Relaxed structures: amorphous Bi63Pb17Te20 oxide

A learned potential made each cell by melting and quenching, and DFT then relaxed it at 0 K.

A cell of the glass, with its volume free (Bi26O62Pb7Te8), relaxed in r2SCAN+rVV10:
103
Lattice="12.2435 0 0 0 12.2435 0 0 0 12.2435" pbc="T T T"
O 4.33 2.9 0.001
Te 7.385 5.844 0.121
O 8.415 10.983 0.088
O 5.358 10.086 0.238
Bi 11.666 6.907 0.47
Bi 8.722 2.687 0.599
Bi 2.284 2.94 0.652
O 2.963 8.92 0.88
O 0.305 9.081 0.903
Pb 10.502 10.709 1.02
O 0.404 1.157 1.182
O 11.19 4.758 1.329
O 6.686 4.602 1.362
O 9.901 8.5 1.413
Te 4.866 8.688 1.384
O 3.292 1.138 1.57
O 7.142 8.656 1.654
Pb 5.488 2.517 1.781
O 0.948 6.608 1.94
Bi 1.82 11.98 1.925
O 8.414 0.895 2.11
O 8.565 6.314 2.271
Te 7.3 11.643 2.273
Bi 1.55 8.522 2.635
Te 8.584 8.182 2.744
O 3.777 3.509 2.887
O 4.7 9.554 3.04
O 8.646 10.569 3.049
O 3.43 7.147 3.128
Te 10.926 4.96 3.166
O 9.494 3.734 3.328
Bi 11.434 1.536 3.46
O 0.026 3.665 3.684
Pb 7.447 4.933 3.744
O 1.208 0.945 3.84
Bi 2.646 5.127 3.816
O 11.348 11.365 3.816
O 6.492 12.21 3.965
O 11.903 8.359 4.211
Pb 3.613 1.76 4.465
O 6.528 7.538 4.547
Bi 4.459 8.011 4.824
Te 10.173 10.48 4.989
O 4.306 5.748 5.134
O 0.524 5.858 5.152
O 5.672 2.762 5.332
O 8.893 6.041 5.318
Pb 1.305 11.153 5.318
Bi 7.424 1.295 5.351
O 11.169 2.021 5.573
O 2.746 3.564 5.624
O 9.308 11.979 5.716
Te 12.131 7.48 5.845
Pb 0.459 3.72 6.213
O 1.645 8.096 6.239
Bi 7.715 7.4 6.307
O 11.523 10.458 6.351
Bi 4.66 4.305 6.665
O 1.13 0.666 6.831
Bi 8.361 4.072 7.022
O 6.691 0.399 7.101
O 3.077 11.2 7.121
O 6.642 5.749 7.158
Bi 10.981 0.82 7.297
O 5.039 8.61 7.674
O 9.237 2.063 7.76
Bi 5.155 10.73 8.005
O 9.883 4.998 8.099
O 3.726 6.016 8.122
O 0.736 5.943 8.337
Te 2.265 0.179 8.352
Bi 2.067 7.589 8.427
O 7.038 3.232 8.613
O 12.054 8.543 8.762
O 11.815 2.21 8.916
Bi 7.445 1.116 9.007
Bi 5.36 6.989 9.082
Bi 10.758 10.148 9.084
O 0.881 11.493 9.192
Bi 1.358 3.872 9.476
Pb 11.028 6.558 9.459
O 5.274 1.188 9.569
O 3.638 11.062 9.608
O 9.032 9.065 9.689
Bi 10.153 3.304 9.81
O 6.355 10.915 10.043
Bi 5.413 3.339 10.382
O 3.769 7.609 10.423
O 11.868 4.473 10.506
O 1.658 2.12 10.973
O 2.629 4.606 11.028
O 6.023 5.453 11.079
O 11.476 10.292 11.086
Bi 0.057 0.696 11.238
Bi 7.526 9.474 11.227
Bi 1.357 9.626 11.244
Bi 4.768 11.98 11.166
O 1.098 7.083 11.263
O 7.021 2.318 11.472
O 10.191 1.846 11.569
O 8.776 4.789 11.689
Bi 2.982 6.445 12.004
O 1.801 11.608 11.981

A cell of the glass, with its volume free (Bi24O59Pb7Te8), relaxed in r2SCAN+rVV10:
98
Lattice="12.1819 0 0 0 12.1819 0 0 0 12.1819" pbc="T T T"
Te 9.481 2.744 0.312
O 9.232 9.143 0.549
O 7.759 2.132 0.694
Bi 8.248 6.81 0.838
Te 1.458 3.129 0.993
Bi 1.487 7.394 1.044
O 3.166 2.479 1.26
Bi 5.114 11.251 1.259
Bi 5.84 3.175 1.437
O 11.55 7.115 1.543
O 7.529 11.238 1.454
O 4.646 5.445 1.646
O 7.416 4.923 1.744
O 6.714 7.909 1.79
O 10.005 3.377 1.985
O 1.003 9.311 1.957
O 3.41 8.211 2.118
O 3.113 11.416 2.226
O 5.31 0.963 2.28
O 1.415 4.474 2.324
Pb 11.047 9.157 2.623
O 9.081 6.507 2.94
Bi 5.182 7.042 2.942
O 10.446 0.394 3.013
O 5.436 10.126 3.073
Bi 8.301 1.041 3.242
Pb 11.238 5.681 3.252
Bi 2.619 9.739 3.379
Bi 3.535 1.225 3.462
O 6.908 3.094 3.452
Bi 7.472 9.697 3.469
Te 8.053 4.824 3.563
O 4.083 3.394 3.844
Bi 11.386 2.07 3.923
Bi 2.754 4.952 4.185
O 6.635 5.749 4.319
O 12.066 7.62 4.307
O 7.702 11.616 4.498
O 9.481 2.015 4.958
O 12.113 10.151 5.041
O 4.856 1.16 5.158
O 1.463 3.904 5.444
O 6.7 8.97 5.353
O 12.174 0.898 5.48
Bi 5.631 3.11 5.562
O 9.791 8.71 5.567
Bi 10.439 11.745 5.779
Te 11.645 8.556 5.915
O 3.746 10.496 5.936
O 4.021 5.601 6.137
O 11.061 5.712 6.327
Bi 4.508 8.505 6.425
Bi 6.239 11.758 6.479
O 7.064 1.625 6.588
Pb 1.924 2.13 6.914
Bi 8.009 8.903 7.029
Pb 1.046 5.662 7.137
O 8.314 10.911 7.099
O 4.046 3.146 7.213
Bi 8.841 2.467 7.336
Bi 2.174 10.884 7.42
Te 9.615 5.867 7.495
O 2.556 8.67 7.495
O 11.24 10.644 7.573
O 10.124 0.853 7.662
Te 4.286 5.039 7.939
O 5.722 9.499 7.916
O 6.117 4.604 8.085
O 0.984 3.702 8.263
O 3.566 0.025 8.385
O 4.806 6.971 8.371
O 10.021 7.434 8.409
O 6.321 0.039 8.718
O 10.124 4.571 8.763
Te 10.494 11.465 9.123
O 7.814 2.527 9.413
Bi 5.626 1.973 9.462
O 0.351 6.129 9.546
Bi 2.518 8.012 9.636
O 2.188 10.134 9.621
O 11.984 0.224 9.721
Bi 6.177 8.056 9.835
Bi 4.795 11.153 9.794
Bi 12.086 4.157 9.991
Bi 7.542 4.63 10.057
O 11.176 9.912 10.236
Pb 11.014 7.678 10.674
O 4.361 8.387 10.804
O 5.127 0.677 11.108
O 7.008 9.958 11.135
O 5.908 3.791 11.161
Pb 0.847 10.86 11.272
O 6.559 6.448 11.373
O 1 8.393 11.402
Pb 4.418 5.63 11.639
O 1.654 4.21 11.656
O 9.157 4.405 11.666
Te 8.447 10.699 12.059

A cell of the glass, with its volume free (Bi26O62Pb7Te8), relaxed in r2SCAN+rVV10:
103
Lattice="12.4023 0 0 0 12.4023 0 0 0 12.4023" pbc="T T T"
O 0.033 1.475 0.019
O 3.091 11.237 0.018
Bi 8.379 6.585 0.214
Bi 10.897 3.542 0.276
O 8.574 4.412 0.645
O 9.886 1.073 0.762
O 4.389 1.388 0.751
O 6.5 7.441 0.802
Bi 2.068 9.146 1.046
O 6.989 10.573 1.002
Te 8.348 12.143 1.13
O 12.295 11.302 1.192
O 0.577 3.972 1.413
Bi 4.039 6.458 1.405
O 4.121 8.853 1.447
O 3.456 4.163 1.493
Te 12.205 0.672 1.727
Bi 5.179 2.943 1.83
O 2.061 7.094 1.977
Pb 3.661 12.163 2.017
O 1.663 0.917 2.139
Pb 12.339 6.239 2.271
O 8.91 8.494 2.341
Bi 6.679 8.922 2.346
O 10.36 3.987 2.622
O 8.244 6.034 2.583
Te 8.497 4.167 2.785
O 9.015 11.683 2.823
O 1.964 9.891 3.242
O 4.847 6.564 3.315
Bi 1.859 3.36 3.367
O 6.587 1.371 3.635
O 4.105 2.202 3.561
Bi 12.013 9.604 3.829
Te 9.211 7.538 3.986
O 0.204 4.874 4.105
O 0.111 7.632 4.304
Bi 3.718 9.157 4.252
Bi 8.641 0.565 4.63
O 2.713 4.977 4.649
O 8.836 4.421 4.726
O 7.58 7.974 4.735
O 10.057 9.136 4.823
O 0.784 2.2 5.033
Te 5.442 1.863 5.053
Bi 11.238 3.384 5.057
O 5.683 3.735 5.134
Bi 1.854 12.016 5.062
Bi 4.49 5.88 5.379
O 7.333 11.499 5.358
O 3.031 7.597 5.48
O 0.216 10.718 5.525
Bi 1.182 6.196 5.73
O 3.339 10.648 5.71
O 9.908 11.833 6.131
O 7.21 1.927 6.179
Bi 8.589 10.125 6.382
Bi 7.735 3.975 6.626
O 12.163 4.326 6.776
O 9.653 3.032 6.938
O 1.509 0.201 7.046
Pb 1.498 2.5 7.242
O 3.026 5.448 7.206
Pb 11.801 11.824 7.582
Pb 4.24 11.403 8.132
O 11.92 1.807 8.247
Bi 7.96 0.871 8.347
O 8.34 10.932 8.463
Bi 10.894 3.607 8.596
O 5.893 0.746 8.749
O 7.692 3.126 8.855
O 5.429 5.072 8.889
Te 4.536 2.483 9.16
Bi 3.42 5.743 9.222
Te 6.772 6.501 9.383
O 2.392 10.842 9.44
O 3.545 0.925 9.721
O 5.133 7.436 9.741
Bi 1.398 8.972 9.815
O 3.105 3.665 9.863
O 5.363 10.5 9.927
O 7.584 7.987 10.446
O 10.201 9.391 10.366
Bi 8.195 10.109 10.428
O 8.05 0.72 10.584
O 9.948 2.805 10.616
O 5.438 2.6 10.788
Te 0.141 5.893 10.845
O 0.109 3.863 10.903
O 7.25 5.472 10.927
Pb 10.456 0.575 10.97
Bi 7.734 3.053 10.978
O 0.378 10.42 11.04
Bi 1.848 12.186 10.993
Pb 5.642 0.129 11.224
O 2.912 8.517 11.212
O 0.235 7.811 11.44
Bi 5.033 8.974 11.364
O 1.791 5.607 11.78
O 11.061 5.752 12.023
Bi 1.938 3.43 12.172
Bi 11.194 9.485 12.201
O 9.421 11.041 12.399

A cell of the glass, with its volume free (Bi26O62Pb7Te8), relaxed in r2SCAN+rVV10:
103
Lattice="12.3593 0 0 0 12.3593 0 0 0 12.3593" pbc="T T T"
Te 8.804 5.579 0.311
Bi 0.229 0.928 0.373
O 6.376 2.199 0.495
O 1.97 12.146 0.521
O 10.576 5.113 0.724
Pb 7.126 8.892 0.653
O 12.199 10.163 1
O 7.238 11.245 0.98
O 0.892 2.804 1.138
Bi 10.89 8.332 1.272
O 9.268 9.677 1.286
O 1.751 5.376 1.363
O 4.302 4.476 1.588
Bi 3.905 6.764 1.742
Bi 6.221 0.643 1.929
Te 9.852 2.034 2.197
Bi 6.309 4.195 2.212
O 6.054 6.702 2.224
O 8.385 0.881 2.358
O 8.888 6.419 2.406
O 8.945 3.589 2.706
Bi 1.229 10.575 2.679
O 12.265 0.113 2.757
Bi 2.268 3.885 2.796
O 3.149 8.573 2.867
O 6.757 9.262 3.151
Bi 10.421 5.251 3.333
O 5.78 2.41 3.412
O 12.066 9.318 3.529
Bi 8.458 10.569 3.507
O 3.328 5.784 3.613
O 10.455 1.784 4.037
Bi 7.316 7.168 3.985
O 9.346 8.713 4.127
O 0.743 4.728 4.161
Pb 4.613 9.494 4.241
O 6.33 12.105 4.248
Pb 3.875 1.294 4.292
O 6.335 4.943 4.321
Bi 1.294 6.94 4.358
Te 12.064 0.556 4.616
O 0.865 2.017 4.748
O 1.332 11.673 4.749
O 9.098 5.064 5.039
O 11.415 6.812 5.045
O 5.241 7.59 5.072
Bi 7.482 3.249 5.254
Bi 11.084 8.883 5.358
O 3.359 3.158 5.637
Bi 4.491 5.616 5.559
O 8.316 10.989 5.696
O 2.242 6.077 6.056
O 1.127 8.733 6.114
Te 6.675 11.896 6.096
Bi 1.018 3.709 6.217
O 4.742 0.738 6.266
O 7.523 1.135 6.676
Pb 2.06 10.808 6.673
O 5.939 3.718 6.815
O 11.289 3.355 6.92
Bi 10.08 5.304 6.936
O 8.614 3.62 7.21
Bi 9.756 1.71 7.527
Bi 4.193 2.402 7.485
O 0.184 11.809 7.526
Pb 2.268 7.562 7.72
O 1.784 1.905 7.833
O 8.186 6.248 7.867
O 5.188 6.123 8.202
O 0.744 6.061 8.437
O 8.954 9.306 8.358
Bi 6.929 4.623 8.595
Bi 11.024 10.323 8.593
O 9.603 11.89 8.705
Te 0.7 0.825 8.966
O 10.733 7.353 8.956
Bi 7.714 10.905 9.161
O 6.345 8.585 9.265
O 9.465 2.332 9.501
O 0.855 8.474 9.527
O 2.079 12 9.451
Bi 8.565 7.6 9.608
Te 5.071 7.283 9.705
O 4.938 3.385 9.791
Te 12.243 6.886 9.95
O 11.724 11.121 10.522
O 6.255 6.209 10.69
O 9.084 5.037 10.777
O 7.661 0.174 10.851
O 1.231 1.704 10.876
Pb 10.724 3.523 10.893
Bi 7.634 2.245 11.007
O 8.42 9.969 10.956
Pb 3.308 0.648 11.247
O 3.441 5.453 11.174
Bi 0.832 9.905 11.403
Te 4.769 4.152 11.518
O 11.721 8.312 11.582
Bi 1.536 4.215 11.902
O 3.332 2.943 11.988
O 9.326 2.368 12.307
O 9.07 7.394 12.253
Bi 9.072 11.522 12.263

A cell of the glass, with its volume free (Bi24O58Pb6Te8), relaxed in r2SCAN+rVV10:
96
Lattice="12.1536 0 0 0 12.1536 0 0 0 12.1536" pbc="T T T"
O 11.109 9.035 0.022
O 2.688 7.231 0.078
Bi 4.122 8.937 0.062
Bi 0.653 6.748 0.233
O 7.413 5.39 0.342
O 7.187 1.365 0.704
Bi 8.165 7.385 1.083
O 8.683 9.73 1.542
Bi 2.554 4.037 1.668
O 4.209 5.424 1.899
O 3.658 10.474 2.045
O 11.442 10.807 1.997
O 5.159 2.83 2.066
O 1.328 5.627 2.157
Bi 9.925 1.976 2.282
Te 6.454 1.506 2.413
O 12.011 1.391 2.695
O 8.989 0.238 2.979
O 7.784 2.755 2.96
Pb 2.74 7.392 2.975
O 6.722 6.385 3.072
Bi 9.77 10.489 3.286
Te 0.701 12.019 3.417
O 2.897 3.724 3.733
Bi 5.194 4.746 3.679
Te 4.394 10.508 3.736
O 5.003 8.769 3.858
O 10.138 2.84 4.23
O 11.585 11.224 4.548
O 3.725 6.101 4.648
Te 7.568 7.204 4.56
O 2.738 10.328 4.713
Bi 3.532 1.831 4.807
O 9.065 6.11 4.752
O 1.268 7.333 4.947
O 1.302 0.843 4.999
O 5.734 2.155 4.974
Bi 8.302 3.457 5.119
Bi 2.095 5.124 5.693
O 6.514 6.364 5.839
Te 11.947 7.994 5.908
Pb 11.674 2.605 5.998
O 8.3 1.558 6.238
Pb 6.205 0.563 6.447
O 3.27 3.283 6.368
Pb 4.476 7.713 6.402
Bi 2.064 11.186 6.591
O 3.614 0.529 6.694
O 9.791 3.657 6.883
O 11.686 6.374 6.865
O 0.661 9.023 7.186
O 2.851 6.208 7.327
Bi 9.483 6.012 7.461
O 3.531 9.885 7.53
O 10.606 1.16 7.702
O 9.487 8.202 7.826
Bi 8.657 10.269 7.999
Te 8.867 2.023 8.133
O 6.659 9.546 8.056
O 5.53 1.873 8.217
Pb 6.24 4.337 8.162
O 5.348 6.647 8.343
Bi 3.427 2.24 8.478
O 8.168 0.298 8.703
O 0.548 2.983 8.745
Bi 4.931 10.669 8.877
Bi 0.516 5.175 9.23
O 4.204 4.2 9.321
O 10.597 5.574 9.33
O 7.961 5.709 9.262
Bi 3.601 6.257 9.483
Bi 11.674 1.377 9.597
Bi 1.571 9.377 9.563
O 2.631 11.804 9.594
Bi 6.695 7.687 9.798
O 9.902 2.415 9.919
O 4.612 8.845 9.994
O 11.86 10.365 10.005
Bi 10.5 8.214 10.113
O 8.744 9.772 10.093
O 0.604 7.477 10.167
O 6.856 3.578 10.429
Pb 6.418 1.328 10.503
O 4.031 1.604 10.814
Bi 8.937 4.735 10.894
O 5.276 6.407 10.993
O 0.778 4.884 11.336
Te 3.103 12.152 11.417
O 4.738 11.21 11.507
O 9.436 6.867 11.562
O 2.333 10.011 11.585
O 10.029 11.718 11.862
Bi 5.562 4.529 11.953
O 6.928 8.616 12.027
Bi 8.009 10.734 11.955
Te 11.667 10.82 12.124

A cell of the glass, with its volume free (Bi26O62Pb7Te8), relaxed in r2SCAN+rVV10:
103
Lattice="12.273 0 0 0 12.273 0 0 0 12.273" pbc="T T T"
Bi 1.86 7.351 0.022
O 11.99 1.741 0.539
O 9.423 1.31 0.669
O 8.558 9.463 0.718
O 6.867 12.078 0.874
O 0.092 5.692 1.138
O 3.272 6.626 1.49
Bi 6.604 10.008 1.504
O 1.663 8.92 1.645
Bi 10.431 9.426 1.733
Te 5.477 2.29 1.807
Pb 2.496 4.212 1.86
O 10.151 6.918 1.877
Bi 2.248 10.911 1.919
O 3.763 1.551 1.97
O 4.892 4.083 1.999
Pb 11.001 3.159 2.078
Bi 5.896 6.265 2.149
O 0.094 11.541 2.321
Bi 8.422 0.764 2.609
O 9.411 11.197 2.739
Te 11.898 6.558 2.805
O 7.12 7.928 2.991
O 4.324 9.393 2.976
O 0.629 2.898 3.252
O 10.634 1.298 3.423
O 7.06 5.056 3.438
O 1.451 5.658 3.368
Bi 2.895 7.707 3.405
O 6.904 10.781 3.498
O 9.831 8.792 3.716
O 11.15 5.246 3.908
O 4.735 6.539 3.871
Te 12.091 0.209 3.972
Bi 8.669 6.875 4.016
O 5.481 1.995 4.228
O 3.05 3.662 4.224
Pb 3.301 1.4 4.275
O 1.377 9.78 4.51
Bi 5.534 9.524 4.704
Bi 8.994 10.59 4.792
O 8.437 0.584 4.931
Bi 1.077 4.187 4.872
Bi 5.417 4.41 4.945
O 11.132 11.188 4.964
O 4.671 11.352 5.381
Te 0.104 8.887 5.574
O 1.059 7.191 5.67
Pb 6.456 0.808 5.928
O 8.416 8.051 5.943
O 11.864 1.461 6.295
Bi 10.165 2.788 6.331
O 6.93 5.479 6.311
O 3.605 8.878 6.284
Bi 2.702 10.902 6.42
O 3.932 5.996 6.684
O 6.038 2.98 6.775
O 2.326 1.756 6.927
O 0.971 9.39 7.194
Bi 5.731 6.984 7.302
Bi 2.479 7.448 7.368
O 10.664 8.481 7.54
Te 9.112 7.422 7.636
O 11.309 3.857 7.744
Te 0.745 1.481 7.888
O 9.174 2.03 7.998
O 0.723 11.888 8.03
Bi 7.291 4.019 8.074
O 3.506 11.05 8.431
O 7.89 8.591 8.479
Pb 9.747 11.924 8.59
Pb 5.776 10.64 8.713
Bi 4.342 1.62 8.768
O 5.941 5.573 8.977
O 4.341 8.074 8.97
O 6.223 2.885 9.639
Bi 1.652 4.813 9.568
Bi 11.699 8.491 9.637
O 2.525 0.892 9.798
Pb 10.533 3.361 9.775
O 9.907 7.314 9.822
O 3.523 3.319 9.913
Bi 1.855 11.138 10.001
O 7.966 11.348 9.998
O 5.399 0.185 10.064
O 10.452 10.191 10.069
O 10.125 1.074 10.397
O 0.13 6.138 10.398
O 0.591 3.289 10.565
Bi 8.524 9.297 10.62
O 0.279 0.348 10.799
Bi 5.105 4.355 10.828
Te 4.807 7.924 10.764
O 5.916 9.452 10.755
O 3.035 5.781 10.918
Bi 7.107 0.861 11.181
O 3.304 8.818 11.423
Bi 1.745 1.689 11.713
Bi 10.738 6.23 11.82
O 11.396 8.208 11.911
Te 10.899 0.364 12.018
O 5.433 2.388 12.156
O 2.303 11.648 12.211
